Relaxed point defects in MgBeSi2P4 (I-4)

Each is one defect in a periodic cell, named by the atoms that it adds and removes. Nearby atoms may have rearranged, and its site needn't be the most stable one. Unless it was free, the lattice is the bulk crystal's, which may come from another functional.

B in place of one Si atom (BBe6Mg6P24Si11, charge +1), relaxed in r2SCAN:
48
Lattice="2.6844 -8.0531 -5.2085 2.6844 8.0531 -5.2085 8.0531 -2.6844 5.2085" pbc="T T T"
Be 5.366 -2.647 -7.785
Si 8.005 0.012 -7.811
Be 5.362 2.664 -7.816
P 6.617 -4.128 -6.621
P 4.209 -1.164 -6.567
P 9.461 -1.236 -6.585
P 6.511 1.197 -6.591
P 4.125 4.06 -6.575
B 5.363 0.033 -5.534
Si 5.364 -5.382 -5.23
Mg 8.006 -2.624 -5.175
Mg 2.69 2.61 -5.159
Si 5.33 5.344 -5.172
P 4.063 -4.141 -3.863
P 6.598 -6.591 -3.803
P 9.473 -4.109 -3.799
P 11.992 -1.207 -3.833
P 6.182 -0.767 -3.79
P 4.551 0.801 -3.795
P 9.456 1.277 -3.849
P 6.667 4.142 -3.82
P 4.081 6.595 -3.808
Be 8.036 -5.355 -2.627
Si 5.246 -2.653 -2.636
Si 10.777 -2.67 -2.603
Be 2.661 -0.082 -2.642
Be 8.063 0.105 -2.611
Si 5.484 2.677 -2.585
Si 10.722 2.672 -2.591
Be 8.04 5.382 -2.581
P 6.783 -3.875 -1.488
P 1.484 1.413 -1.468
P 9.266 -6.781 -1.412
P 3.852 -1.428 -1.36
P 9.271 -1.419 -1.409
P 9.29 3.961 -1.394
P 6.861 1.424 -1.326
Mg 5.333 -5.365 -0.1
Mg 10.752 -5.328 -0.072
Si 8.039 -8.031 -0.002
Si 8.013 -2.679 -0.016
Mg 0.018 0.025 -0.015
Mg 5.336 0.002 0.027
Si 8.09 2.721 0.031
P 9.286 -3.946 1.361
P 6.774 -1.45 1.396
P 9.331 1.455 1.43
Si 8.034 0.003 2.602

B in place of one Si atom (BBe6Mg6P24Si11, atomic moments summing to 0.5 μB), loosely relaxed in r2SCAN:
48
Lattice="2.6844 -8.0531 -5.2085 2.6844 8.0531 -5.2085 8.0531 -2.6844 5.2085" pbc="T T T"
Be 5.366 -2.645 -7.754
Si 7.997 -0.003 -7.755
Be 5.388 2.638 -7.765
P 6.617 -4.135 -6.605
P 9.492 -1.265 -6.582
P 4.133 4.089 -6.589
P 4.241 -1.161 -6.484
P 6.499 1.153 -6.491
B 5.374 0.006 -5.305
Si 5.367 -5.386 -5.207
Mg 2.719 -2.664 -5.241
Mg 8.028 -2.662 -5.156
Si 10.742 -0.003 -5.198
Mg 2.706 2.635 -5.166
Si 5.363 5.369 -5.204
P 6.45 -1.052 -3.923
P 4.291 1.053 -3.918
P 6.594 -6.611 -3.77
P 4.089 -4.158 -3.812
P 9.502 -4.133 -3.778
P 12.012 -1.225 -3.798
P 9.465 1.248 -3.837
P 6.648 4.133 -3.822
P 4.099 6.589 -3.796
Si 5.344 -2.64 -2.668
Be 2.718 -0.003 -2.683
Be 8.022 0.005 -2.668
Be 8.052 -5.37 -2.608
Si 10.802 -2.694 -2.555
Si 5.396 2.645 -2.643
Si 10.733 2.674 -2.606
Be 8.043 5.364 -2.597
P 6.804 -3.909 -1.452
P 9.287 -6.796 -1.391
P 3.902 -1.411 -1.403
P 9.279 -1.42 -1.411
P 1.477 1.405 -1.433
P 6.827 1.401 -1.385
P 9.29 3.945 -1.393
Mg 5.34 -5.379 -0.077
Si 8.036 -2.681 -0.019
Mg 0.015 0.004 0.004
Mg 5.342 0.005 0.026
Si 8.066 2.685 0.004
P 9.302 -3.929 1.375
P 6.784 -1.459 1.4
P 9.331 1.458 1.429
Si 8.052 -0.005 2.607

B in place of one Si atom (BBe6Mg6P24Si11, charge -1), loosely relaxed in r2SCAN:
48
Lattice="2.6844 -8.0531 -5.2085 2.6844 8.0531 -5.2085 8.0531 -2.6844 5.2085" pbc="T T T"
Be 5.408 -2.736 -7.801
Si 8.055 -0.005 -7.814
P 9.5 -1.271 -6.606
P 4.154 -1.236 -6.583
P 6.616 1.269 -6.602
P 4.139 4.093 -6.605
Si 5.429 -5.367 -5.267
Mg 8.006 -2.727 -5.262
Mg 2.695 -2.681 -5.208
Si 10.729 -0.001 -5.208
Si 5.366 0.061 -5.154
Mg 8.013 2.72 -5.158
Si 5.382 5.303 -5.154
Mg 2.682 8.045 -5.205
Mg 2.723 2.657 -5.147
P 4.152 -4.142 -3.85
P 6.638 -6.618 -3.826
P 9.465 -4.122 -3.82
P 6.642 -1.238 -3.822
P 11.996 -1.229 -3.813
P 9.481 1.244 -3.816
P 4.107 6.592 -3.817
P 4.229 1.35 -3.694
P 6.501 3.997 -3.696
Be 2.707 -5.365 -2.617
Be 8.052 -5.373 -2.61
Si 5.383 -2.687 -2.602
Si 10.734 -2.679 -2.594
Be 2.752 0.041 -2.598
Be 8.001 0.065 -2.589
B 5.363 2.681 -2.603
Be 7.988 5.302 -2.625
P 6.681 1.545 -1.514
P 4.035 3.818 -1.523
P 9.287 -6.8 -1.396
P 6.823 -3.958 -1.383
P 3.921 -1.47 -1.366
P 9.279 -1.396 -1.383
P 1.447 1.417 -1.401
P 9.281 3.94 -1.397
Mg 5.4 0.026 -0.054
Si 7.986 2.673 -0.051
Si 8.061 -2.683 0.006
P 9.341 -3.897 1.409
P 6.761 -1.474 1.384
P 9.27 1.453 1.367
Si 8.067 -5.364 2.611
Si 8.042 -0.017 2.589

Ge in place of one P atom (Be6GeMg6P23Si12, charge +1), relaxed in r2SCAN:
48
Lattice="2.6844 -8.0531 -5.2085 2.6844 8.0531 -5.2085 8.0531 -2.6844 5.2085" pbc="T T T"
Be 5.452 -2.699 -7.813
Ge 6.192 0.97 -6.877
P 9.544 -1.292 -6.663
P 4.498 -0.881 -6.726
P 4.072 4.063 -6.651
P 6.62 -4.063 -6.521
Mg 2.833 -2.549 -5.331
Si 5.349 5.282 -5.262
Si 5.366 -5.365 -5.187
Mg 8.102 -2.626 -5.164
Mg 7.909 2.557 -5.224
Mg 2.69 2.674 -5.143
Si 5.43 0.071 -4.817
P 4.094 -4.089 -3.852
P 11.97 -1.179 -3.914
P 4.116 6.526 -3.901
P 6.625 -6.6 -3.805
P 9.524 -4.104 -3.77
P 9.426 1.194 -3.846
P 6.598 4.082 -3.829
P 6.684 -1.284 -3.646
P 4.043 1.261 -3.618
Si 5.408 -8.174 -2.698
Be 2.551 -5.248 -2.744
Be 8.06 -5.359 -2.601
Si 10.738 -2.571 -2.629
Si 5.36 -2.737 -2.537
Be 2.633 -0.031 -2.524
Be 8.082 0.01 -2.515
Si 5.372 2.714 -2.5
P 9.324 -6.73 -1.41
P 3.902 -1.467 -1.37
P 1.436 1.442 -1.372
P 9.289 3.94 -1.434
P 6.776 -4.036 -1.347
P 9.282 -1.432 -1.335
P 6.838 1.438 -1.331
Si 8.03 -8.01 -0.079
Si 8.039 -2.726 0.024
Mg 5.36 -0.018 0.013
Si 8.091 2.714 0.027
Mg 10.728 5.351 -0.024
P 9.348 -3.941 1.372
P 6.801 -1.464 1.396
P 9.335 1.486 1.449
Si 8.031 -5.387 2.555
Be 5.387 -2.717 2.569
Si 8.054 0.004 2.611

Ge in place of one P atom (Be6GeMg6P23Si12, charge +3), loosely relaxed in r2SCAN:
48
Lattice="2.6844 -8.0531 -5.2085 2.6844 8.0531 -5.2085 8.0531 -2.6844 5.2085" pbc="T T T"
Be 5.376 -2.675 -7.791
P 4.267 -1.132 -6.663
P 4.044 3.98 -6.698
P 6.59 -4.121 -6.627
P 9.624 -1.351 -6.617
Ge 6.252 1.961 -6.025
Si 5.287 5.247 -5.363
Si 5.325 -5.373 -5.274
Mg 2.765 -2.591 -5.325
Mg 8.025 -2.686 -5.226
Mg 2.687 7.986 -5.209
Mg 2.65 2.633 -5.12
Si 5.282 0.01 -4.997
P 6.249 3.558 -4.259
P 4.133 -4.089 -3.898
P 12.032 -1.207 -3.865
P 9.345 1.159 -3.931
P 4.185 6.504 -3.858
P 6.595 -6.502 -3.759
P 9.489 -4.077 -3.816
P 6.641 -1.252 -3.771
P 3.847 1.043 -3.657
Si 5.803 -8.346 -2.985
Be 2.665 -5.193 -2.818
Si 10.705 2.516 -2.723
Be 8.118 -5.325 -2.579
Si 5.378 -2.71 -2.611
Si 10.783 -2.632 -2.625
Be 8.018 -0.03 -2.594
Si 5.171 2.487 -2.577
Be 2.516 -0.162 -2.512
P 9.293 3.821 -1.482
P 9.315 -6.752 -1.436
P 6.795 -3.987 -1.382
P 3.882 -1.512 -1.39
P 9.319 -1.403 -1.431
P 1.391 1.402 -1.395
P 6.767 1.392 -1.399
Si 8.096 -8.009 -0.052
Si 8.124 -2.691 -0.075
Mg 5.321 -0.041 -0.01
Si 7.98 2.684 -0.004
Mg 5.97 -4.516 0.886
P 6.879 -1.417 1.322
P 9.266 -4.014 1.366
P 9.323 1.519 1.38
Si 8.095 0.051 2.592
Be 5.883 -2.44 2.886

Ge in place of one P atom (Be6GeMg6P23Si12, charge +2, atomic moments summing to 0.5 μB), relaxed in r2SCAN:
48
Lattice="2.6844 -8.0531 -5.2085 2.6844 8.0531 -5.2085 8.0531 -2.6844 5.2085" pbc="T T T"
Be 5.448 -2.707 -7.831
Ge 6.18 0.951 -6.903
P 9.53 -1.296 -6.678
P 4.488 -0.893 -6.743
P 4.063 4.037 -6.652
P 6.615 -4.063 -6.541
Mg 2.832 -2.555 -5.347
Si 5.353 5.264 -5.286
Si 5.357 -5.37 -5.236
Mg 8.093 -2.636 -5.176
Mg 7.897 2.538 -5.242
Mg 2.672 2.658 -5.145
Si 5.41 0.064 -4.83
P 4.096 -4.114 -3.851
P 11.956 -1.18 -3.915
P 4.115 6.511 -3.918
P 6.611 -6.579 -3.811
P 9.523 -4.107 -3.779
P 9.423 1.175 -3.846
P 6.591 4.071 -3.834
P 6.679 -1.291 -3.66
P 4.029 1.251 -3.621
Si 5.425 -8.188 -2.755
Be 2.534 -5.231 -2.79
Be 8.068 -5.352 -2.624
Si 10.723 -2.575 -2.633
Si 5.353 -2.737 -2.549
Be 2.623 -0.047 -2.541
Be 8.064 -0.003 -2.525
Si 5.362 2.7 -2.511
P 9.322 -6.733 -1.424
P 6.767 -4.054 -1.361
P 3.892 -1.472 -1.381
P 1.42 1.43 -1.392
P 9.28 3.93 -1.443
P 9.264 -1.44 -1.34
P 6.826 1.427 -1.338
Si 8.025 -8.009 -0.108
Si 8.028 -2.743 0.005
Mg 5.357 -0.034 0.002
Si 8.082 2.703 0.01
Mg 10.717 5.342 -0.037
P 9.342 -3.953 1.367
P 6.791 -1.486 1.397
P 9.326 1.485 1.44
Si 8.026 -5.397 2.542
Be 5.378 -2.74 2.544
Si 8.046 -0.002 2.588

Ge in place of one P atom (Be12GeMg12P47Si24, charge -1), relaxed in r2SCAN:
96
Lattice="-8.0531 -8.0531 -5.2085 8.0531 -8.0531 -5.2085 5.3687 -5.3687 10.417" pbc="T T T"
Mg 0.032 -16.099 -10.365
P -1.436 -14.639 -9.027
Be -0.055 -13.35 -7.868
Ge 1.207 -14.736 -6.621
P -1.255 -11.981 -6.622
P 4.156 -11.985 -6.612
Mg 2.676 -18.752 -5.216
Mg -2.656 -13.446 -5.214
Mg 2.722 -13.387 -5.17
Si -0.008 -10.749 -5.213
Si 5.375 -10.727 -5.222
Mg 2.68 -8.074 -5.209
P 4.119 -14.886 -3.798
P -4.096 -11.989 -3.825
P 1.246 -11.957 -3.79
P 6.63 -11.965 -3.823
P -1.269 -9.512 -3.821
P 4.112 -9.51 -3.812
P -4.082 -6.605 -3.843
P 1.253 -6.62 -3.818
Be 2.671 -16.124 -2.614
Si -0.018 -13.439 -2.611
Si 5.377 -13.425 -2.61
Be -2.675 -10.755 -2.607
Be 2.681 -10.734 -2.601
Be 8.05 -10.728 -2.608
Si -0.009 -8.063 -2.603
Si 5.381 -8.062 -2.599
Si -5.361 -8.048 -2.603
Be -2.691 -5.376 -2.615
Be 2.679 -5.386 -2.615
P 3.897 -17.542 -1.395
P 1.447 -14.695 -1.405
P 6.835 -14.672 -1.4
P -1.458 -12.174 -1.391
P 3.903 -12.174 -1.403
P -3.889 -9.334 -1.417
P 1.455 -9.313 -1.388
P 6.801 -9.336 -1.383
P -1.46 -6.799 -1.397
P 3.915 -6.797 -1.4
P 1.455 -3.964 -1.414
Mg 5.362 -16.097 -0.028
Si 2.673 -13.434 -0.011
Si 8.062 -13.421 0.001
Mg -0.009 -10.741 -0.002
Mg 5.351 -10.747 -0.008
Si -2.693 -8.069 -0.009
Si 8.037 -8.053 0.014
Si 2.681 -8.046 0.003
Mg -0.006 -5.371 -0.009
Si 2.675 -2.71 -0.007
P 6.797 -17.529 1.359
P -1.432 -14.653 1.39
P 3.934 -14.658 1.389
P 9.32 -14.649 1.406
P 1.419 -12.196 1.392
P 6.781 -12.2 1.389
P -1.425 -9.285 1.4
P 3.943 -9.282 1.399
P 9.278 -9.302 1.413
P 6.76 -6.853 1.433
P 1.42 -6.815 1.399
P 1.452 -1.484 1.393
Si 2.66 -16.099 2.601
Si 8.051 -16.109 2.598
Be -0.016 -13.418 2.601
Be 5.367 -13.435 2.593
Be 10.743 -13.421 2.612
Si 8.042 -10.754 2.608
Si -2.689 -10.736 2.608
Si 2.681 -10.74 2.6
Be 0.001 -8.054 2.603
Be 5.346 -8.053 2.634
Si 2.683 -5.363 2.609
P 6.591 -14.857 3.809
P 1.203 -14.85 3.802
P -1.235 -11.997 3.815
P 4.141 -12.007 3.799
P 9.488 -12.015 3.813
P 1.227 -9.483 3.806
P 6.582 -9.491 3.82
P 4.115 -6.628 3.835
P 1.231 -4.098 3.814
Mg 2.678 -13.431 5.186
Si 5.359 -10.752 5.211
Si 10.713 -10.759 5.202
Si 0.005 -10.744 5.211
Mg 2.669 -8.064 5.218
Mg 8.04 -8.058 5.198
Si 5.351 -5.365 5.214
P 4.107 -9.51 6.608
P 9.46 -9.511 6.598
P 4.092 -4.125 6.604
Si 5.369 -8.053 7.816
P 3.943 -6.769 9.038

Ge in place of one P atom (Be12GeMg12P47Si24, atomic moments summing to 0.5 μB), relaxed in r2SCAN:
96
Lattice="-8.0531 -8.0531 -5.2085 8.0531 -8.0531 -5.2085 5.3687 -5.3687 10.417" pbc="T T T"
P -1.421 -14.63 -9.029
Be -0.065 -13.282 -7.877
Ge 1.102 -14.844 -6.709
P -1.266 -11.958 -6.617
P 4.137 -11.992 -6.623
Mg 2.671 -18.771 -5.217
Mg -2.665 -13.434 -5.214
Mg 2.701 -13.374 -5.186
Si -0.015 -10.727 -5.219
Si 5.369 -10.732 -5.218
Mg -8.045 -8.054 -5.201
Mg 2.681 -8.068 -5.194
P 4.093 -14.889 -3.83
P -4.099 -11.979 -3.822
P 1.23 -11.972 -3.815
P 6.626 -11.963 -3.82
P -1.268 -9.505 -3.814
P 4.119 -9.508 -3.804
P -4.072 -6.602 -3.847
P 1.252 -6.609 -3.815
Be 2.68 -16.113 -2.596
Si -0.023 -13.429 -2.588
Si 5.359 -13.415 -2.617
Be -2.666 -10.761 -2.611
Be 2.679 -10.739 -2.609
Be 8.06 -10.726 -2.613
Si -5.305 -8.087 -2.633
Si -0.008 -8.052 -2.603
Si 5.379 -8.039 -2.598
Be -2.683 -5.373 -2.615
Be 2.679 -5.376 -2.617
P 3.906 -17.531 -1.396
P 1.457 -14.676 -1.401
P 6.82 -14.672 -1.415
P -1.457 -12.164 -1.378
P 3.909 -12.156 -1.4
P -3.879 -9.354 -1.406
P 1.451 -9.313 -1.399
P 6.857 -9.279 -1.393
P -1.462 -6.794 -1.393
P 3.915 -6.787 -1.401
P 1.454 -3.958 -1.411
Mg 5.361 -16.084 -0.026
Si 2.68 -13.418 -0.001
Si 8.046 -13.412 -0.012
Mg -0.003 -10.729 0.007
Mg 5.378 -10.721 -0.022
Si -2.685 -8.071 -0.012
Si 2.685 -8.05 -0.004
Mg -0.002 -5.369 -0.004
Si 2.685 -2.704 -0.019
Si 8.039 -8.062 0.126
P 6.803 -17.52 1.356
P -1.433 -14.648 1.393
P 3.942 -14.647 1.39
P 9.306 -14.637 1.393
P 1.422 -12.188 1.396
P 6.78 -12.187 1.385
P -1.426 -9.277 1.404
P 3.95 -9.281 1.391
P 1.422 -6.821 1.393
P 1.444 -1.47 1.377
P 9.304 -9.32 1.45
P 6.742 -6.834 1.461
Si 2.655 -16.082 2.59
Si 8.047 -16.092 2.59
Be -0.015 -13.413 2.598
Be 5.368 -13.422 2.593
Be 10.731 -13.416 2.603
Si 8.039 -10.764 2.632
Si -2.69 -10.732 2.605
Si 2.687 -10.736 2.598
Be 5.334 -8.058 2.647
Be 0.003 -8.05 2.602
Si 2.683 -5.365 2.602
P 1.206 -14.838 3.798
P 6.597 -14.843 3.81
P -1.236 -11.994 3.81
P 4.146 -11.997 3.797
P 9.496 -12.018 3.829
P 1.23 -9.477 3.806
P 6.585 -9.486 3.826
P 4.114 -6.622 3.835
P 1.226 -4.099 3.803
Mg 2.694 -13.428 5.174
Si 0.005 -10.744 5.202
Si 5.358 -10.746 5.213
Si 10.721 -10.738 5.199
Mg 2.667 -8.056 5.219
Mg 8.044 -8.045 5.198
Si 5.349 -5.363 5.219
P 4.103 -9.506 6.606
P 9.462 -9.504 6.595
P 4.091 -4.122 6.609
Si 5.369 -8.055 7.809
P 3.914 -6.787 9.014

Bi in place of one Si atom (Be6BiMg6P24Si11, charge -1), relaxed in r2SCAN:
48
Lattice="2.6844 -8.0531 -5.2085 2.6844 8.0531 -5.2085 8.0531 -2.6844 5.2085" pbc="T T T"
Be 5.348 -2.651 -7.794
Si 8.033 0.005 -7.807
Be 5.304 2.674 -7.744
P 4.12 -1.315 -6.658
P 9.498 -1.268 -6.607
P 6.559 1.227 -6.588
P 4.119 4.154 -6.587
P 6.317 -3.804 -6.317
Mg 2.696 -2.704 -5.199
Si 5.313 -0.07 -5.241
Si 5.27 -5.3 -5.13
Mg 8.069 -2.635 -5.096
P 6.895 4.384 -4.081
P 3.904 1.09 -4.023
P 9.522 -4.209 -3.869
P 6.598 -6.572 -3.812
P 6.589 -1.193 -3.774
P 11.995 -1.247 -3.814
P 9.474 1.208 -3.831
P 4.114 6.594 -3.808
P 4.004 -4.156 -3.691
Be 2.628 -0.006 -2.667
Be 8.08 -5.37 -2.64
Si 5.342 -2.669 -2.596
Si 10.747 -2.737 -2.627
Be 8.127 -0.083 -2.622
Si 10.716 2.678 -2.619
Bi 5.409 2.734 -2.527
P 6.844 -3.944 -1.45
P 9.285 -1.491 -1.472
P 3.893 -1.324 -1.462
P 9.296 -6.796 -1.413
P 1.465 1.432 -1.371
P 9.262 3.917 -1.407
P 7.098 1.084 -1.191
Mg 5.41 -5.398 -0.08
Si 2.719 -2.591 -0.054
Mg 10.67 0.002 -0.106
Si 8.066 -8.06 -0.013
Si 8.047 -2.688 -0.022
Si 8.159 2.575 0.032
Mg 10.731 5.348 -0.013
Mg 5.351 -0.049 0.079
P 9.279 -3.942 1.369
P 6.854 -1.444 1.434
P 9.431 1.438 1.458
Be 5.421 -2.616 2.592
Si 8.114 0.015 2.618

Bi in place of one Si atom (Be6BiMg6P24Si11, charge -3), loosely relaxed in r2SCAN:
48
Lattice="2.6844 -8.0531 -5.2085 2.6844 8.0531 -5.2085 8.0531 -2.6844 5.2085" pbc="T T T"
Mg 5.316 -0.056 -10.303
Be 5.382 -2.668 -7.861
P 6.96 1.494 -7.232
P 4.139 -1.253 -6.773
P 9.529 -1.298 -6.704
P 4.093 3.944 -6.623
P 6.555 -3.938 -6.525
Bi 5.309 0.642 -5.351
Mg 8.017 2.559 -5.269
Si 5.351 -5.316 -5.22
Mg 8 -2.514 -5.155
Si 5.349 5.192 -5.228
Mg 2.762 2.572 -5.025
P 6.793 -6.589 -4.062
P 9.437 -4.056 -3.863
P 4.1 -4.025 -3.887
P 11.941 -1.198 -3.854
P 4.181 6.53 -3.889
P 9.437 1.16 -3.826
P 6.572 3.969 -3.815
P 6.622 -1.231 -3.638
P 3.824 1.305 -3.191
Si 5.552 -8.056 -2.844
Be 2.677 -5.313 -2.761
Be 8.046 -5.337 -2.671
Si 5.389 -2.718 -2.572
Si 10.719 -2.642 -2.622
Si 10.701 2.634 -2.584
Be 8.032 5.278 -2.638
Be 8.088 -0.053 -2.529
Si 5.271 2.708 -2.392
Be 2.484 -0.071 -2.336
P 9.256 -6.738 -1.438
P 3.846 -1.554 -1.369
P 6.908 1.46 -1.396
P 9.275 3.962 -1.419
P 6.806 -4.015 -1.339
P 9.319 -1.415 -1.307
P 1.282 1.461 -1.259
Mg 5.429 -0.069 -0.213
Si 8.03 -8.049 -0.072
Mg 10.757 -5.254 -0.075
Si 8.054 -2.726 0.017
Si 8.058 2.73 0.025
P 9.284 -3.952 1.442
P 6.757 -1.478 1.371
P 9.304 1.446 1.389
Si 8.007 -0.003 2.603

Bi in place of one Si atom (Be6BiMg6P24Si11, charge -2, atomic moments summing to 0.3 μB), loosely relaxed in r2SCAN:
48
Lattice="2.6844 -8.0531 -5.2085 2.6844 8.0531 -5.2085 8.0531 -2.6844 5.2085" pbc="T T T"
Be 5.369 -2.671 -7.87
P 6.876 1.49 -7.195
P 4.114 -1.279 -6.765
P 9.496 -1.267 -6.708
P 6.55 -3.973 -6.559
P 4.125 3.976 -6.635
Mg 7.999 2.568 -5.281
Si 5.37 -5.328 -5.221
Mg 8.042 -2.594 -5.201
Bi 5.482 0.337 -5.175
Si 5.354 5.24 -5.225
Mg 13.375 -2.728 -5.133
Mg 2.722 2.634 -5.088
P 6.796 -6.593 -4.03
P 9.449 -4.098 -3.851
P 4.115 -4.031 -3.903
P 11.934 -1.207 -3.871
P 4.157 6.547 -3.886
P 9.421 1.163 -3.824
P 6.581 3.997 -3.824
P 6.739 -1.365 -3.558
P 3.824 1.322 -3.347
Si 5.5 -8.025 -2.845
Be 2.674 -5.301 -2.805
Be 8.058 -5.36 -2.651
Si 10.714 -2.658 -2.638
Si 10.701 2.61 -2.585
Be 8.026 5.296 -2.629
Si 5.372 -2.762 -2.532
Be 8.117 -0.054 -2.498
Be 2.529 -0.064 -2.383
Si 5.285 2.706 -2.445
P 9.254 -6.762 -1.427
P 3.872 -1.524 -1.371
P 6.879 1.442 -1.417
P 9.273 3.935 -1.41
P 6.836 -4.036 -1.329
P 9.333 -1.455 -1.301
P 1.337 1.444 -1.284
Mg 5.447 -0.077 -0.155
Si 8.009 -8.055 -0.068
Mg 10.738 -5.281 -0.071
Si 8.065 -2.743 0.042
Si 8.046 2.696 0.014
P 6.772 -1.491 1.39
P 9.289 1.438 1.394
P 9.298 -3.97 1.46
Si 8.017 -0.015 2.62

Bi in place of one Si atom (Be12BiMg12P48Si23, charge +1), relaxed in r2SCAN:
96
Lattice="-8.0531 -8.0531 -5.2085 8.0531 -8.0531 -5.2085 5.3687 -5.3687 10.417" pbc="T T T"
P -1.401 -14.631 -9.023
Be 0.007 -13.399 -7.822
P 1.198 -14.848 -6.617
P -1.2 -11.971 -6.607
P 4.165 -11.967 -6.641
Mg 2.749 -13.46 -5.306
Si 0.019 -10.664 -5.257
Si -5.366 -10.725 -5.215
Si 5.378 -10.733 -5.216
Mg -2.678 -8.053 -5.196
Mg 2.688 -8.029 -5.19
P 1.48 -11.795 -3.997
P 1.249 -17.302 -3.8
P 4.108 -14.87 -3.816
P -4.108 -11.958 -3.818
P 6.628 -11.977 -3.828
P -1.251 -9.516 -3.803
P 4.143 -9.476 -3.82
P -4.102 -6.589 -3.813
P 1.25 -6.582 -3.811
Be 2.758 -16.147 -2.613
Bi -0.002 -13.416 -2.596
Si 5.367 -13.414 -2.612
Be 8.062 -10.759 -2.638
Be -2.759 -10.678 -2.616
Be 2.742 -10.656 -2.596
Si -5.386 -8.032 -2.624
Si -0.004 -8.042 -2.608
Si 5.399 -8.035 -2.617
Be -2.672 -5.358 -2.618
Be 2.681 -5.369 -2.602
P 3.941 -17.538 -1.385
P 6.827 -14.657 -1.4
P 3.898 -12.164 -1.41
P 6.818 -9.361 -1.442
P -3.952 -9.286 -1.398
P 1.45 -9.308 -1.401
P -1.456 -6.788 -1.4
P 3.895 -6.819 -1.42
P 1.461 -3.934 -1.401
P 1.619 -14.893 -1.203
P -1.626 -11.938 -1.205
Si 8.038 -8.111 -0.057
Mg 5.305 -5.312 -0.095
Si 2.693 -18.784 0.005
Mg 5.387 -16.091 -0.009
Si 2.752 -13.428 0.048
Si 8.057 -13.399 -0.007
Mg 5.354 -10.738 -0.018
Mg 10.717 -10.717 0.007
Si 2.678 -8.059 0.004
Si -2.693 -8.046 -0.008
Mg 0.01 -5.367 -0.013
Mg 0.047 -10.669 0.092
P 6.573 -6.984 1.206
P 6.796 -17.548 1.393
P -1.451 -14.62 1.407
P 4.005 -14.648 1.432
P 9.32 -14.635 1.381
P 1.431 -12.224 1.403
P 6.796 -12.161 1.382
P 3.917 -9.316 1.394
P -1.448 -9.25 1.424
P 1.428 -6.815 1.396
P 1.42 -1.451 1.386
Si 2.702 -16.085 2.615
Si 8.062 -16.087 2.582
Be 0 -13.427 2.612
Be 5.396 -13.377 2.604
Be 10.705 -13.415 2.631
Si 2.668 -10.753 2.617
Si -2.675 -10.745 2.616
Si 8.054 -10.723 2.601
Be 5.313 -8.12 2.612
Be 0.001 -8.032 2.612
Si 2.685 -5.36 2.6
P 1.238 -14.836 3.813
P 6.624 -14.791 3.778
P -1.212 -11.996 3.812
P 4.141 -11.996 3.818
P 9.496 -11.973 3.827
P 1.227 -9.468 3.809
P 6.598 -9.467 3.81
P 4.153 -6.612 3.799
P 1.238 -4.095 3.802
Mg -2.678 -13.412 5.201
Si 0.007 -10.728 5.21
Si 5.361 -10.723 5.205
Mg 2.691 -8.039 5.194
Mg 8.001 -8.108 5.308
Si 5.294 -5.346 5.26
P 4.111 -9.488 6.599
P 9.508 -9.515 6.64
P 4.052 -4.118 6.65
Si 5.362 -8.042 7.824
P 3.911 -6.778 9.023

Bi in place of one Si atom (Be12BiMg12P48Si23, atomic moments summing to 0.5 μB), relaxed in r2SCAN:
96
Lattice="-8.0531 -8.0531 -5.2085 8.0531 -8.0531 -5.2085 5.3687 -5.3687 10.417" pbc="T T T"
P -1.393 -14.628 -9.015
Be 0.008 -13.392 -7.809
P 1.183 -14.844 -6.598
P -1.182 -11.966 -6.581
P 4.169 -11.974 -6.647
Mg 2.736 -13.441 -5.293
Mg 2.678 -18.777 -5.197
Si -5.36 -10.727 -5.218
Si 5.382 -10.741 -5.217
Si 0.056 -10.646 -5.249
Mg -2.675 -8.053 -5.19
Mg 2.69 -8.039 -5.175
P 1.52 -11.747 -4.012
P 1.262 -17.311 -3.8
P 4.106 -14.867 -3.816
P -4.104 -11.96 -3.822
P 6.634 -11.992 -3.84
P -1.247 -9.516 -3.803
P 4.158 -9.475 -3.819
P -4.114 -6.592 -3.809
P 1.247 -6.589 -3.804
Be 8.066 -10.768 -2.654
Be 2.774 -16.158 -2.6
Bi -0.005 -13.414 -2.598
Si 5.375 -13.419 -2.609
Be -2.775 -10.671 -2.602
Be 2.753 -10.649 -2.604
Si -5.402 -8.023 -2.604
Si -0.006 -8.05 -2.602
Si 5.41 -8.04 -2.616
Be -2.674 -5.359 -2.624
Be 2.681 -5.374 -2.598
P 6.838 -9.376 -1.465
P 3.954 -17.551 -1.38
P 6.833 -14.663 -1.39
P 3.907 -12.173 -1.407
P -3.958 -9.27 -1.395
P 1.452 -9.313 -1.393
P -1.458 -6.79 -1.402
P 3.898 -6.817 -1.426
P 1.457 -3.924 -1.409
P 1.67 -14.935 -1.187
P -1.685 -11.899 -1.181
Mg 5.325 -5.334 -0.082
Si 2.694 -18.782 0.014
Mg 5.384 -16.093 0.002
Si 2.765 -13.462 0.044
Si 8.059 -13.393 -0.005
Mg 5.36 -10.729 -0.029
Si 2.685 -8.06 0.001
Si 8.019 -8.128 -0.045
Si -2.686 -8.045 0.001
Mg 0.016 -5.375 -0.025
Mg 0.028 -10.685 0.082
P 6.541 -7.039 1.189
P 6.803 -17.547 1.4
P -1.449 -14.617 1.392
P 9.327 -14.628 1.381
P 1.43 -12.241 1.387
P 6.806 -12.144 1.381
P -1.442 -9.254 1.435
P 3.908 -9.331 1.395
P 1.43 -6.818 1.393
P 1.427 -1.45 1.384
P 4.025 -14.638 1.457
Si 2.724 -16.092 2.626
Si 8.068 -16.078 2.585
Be 0.008 -13.436 2.604
Be 5.411 -13.366 2.603
Si -2.672 -10.757 2.621
Si 2.659 -10.771 2.605
Si 8.063 -10.713 2.61
Be 5.311 -8.138 2.601
Be 0 -8.034 2.616
Si 2.69 -5.365 2.598
Be 10.702 -13.413 2.651
P 1.247 -14.839 3.811
P 6.634 -14.768 3.766
P -1.203 -12.007 3.809
P 4.14 -11.996 3.819
P 9.491 -11.976 3.844
P 1.228 -9.477 3.806
P 6.599 -9.465 3.82
P 4.152 -6.615 3.798
P 1.243 -4.095 3.799
Mg -2.677 -13.411 5.203
Si 0.004 -10.729 5.208
Si 5.365 -10.729 5.207
Mg 2.689 -8.038 5.188
Mg 8.028 -8.101 5.304
Si 5.281 -5.327 5.258
P 4.107 -9.492 6.594
P 9.512 -9.52 6.659
P 4.039 -4.132 6.675
Si 5.36 -8.035 7.805
P 3.915 -6.781 9.028
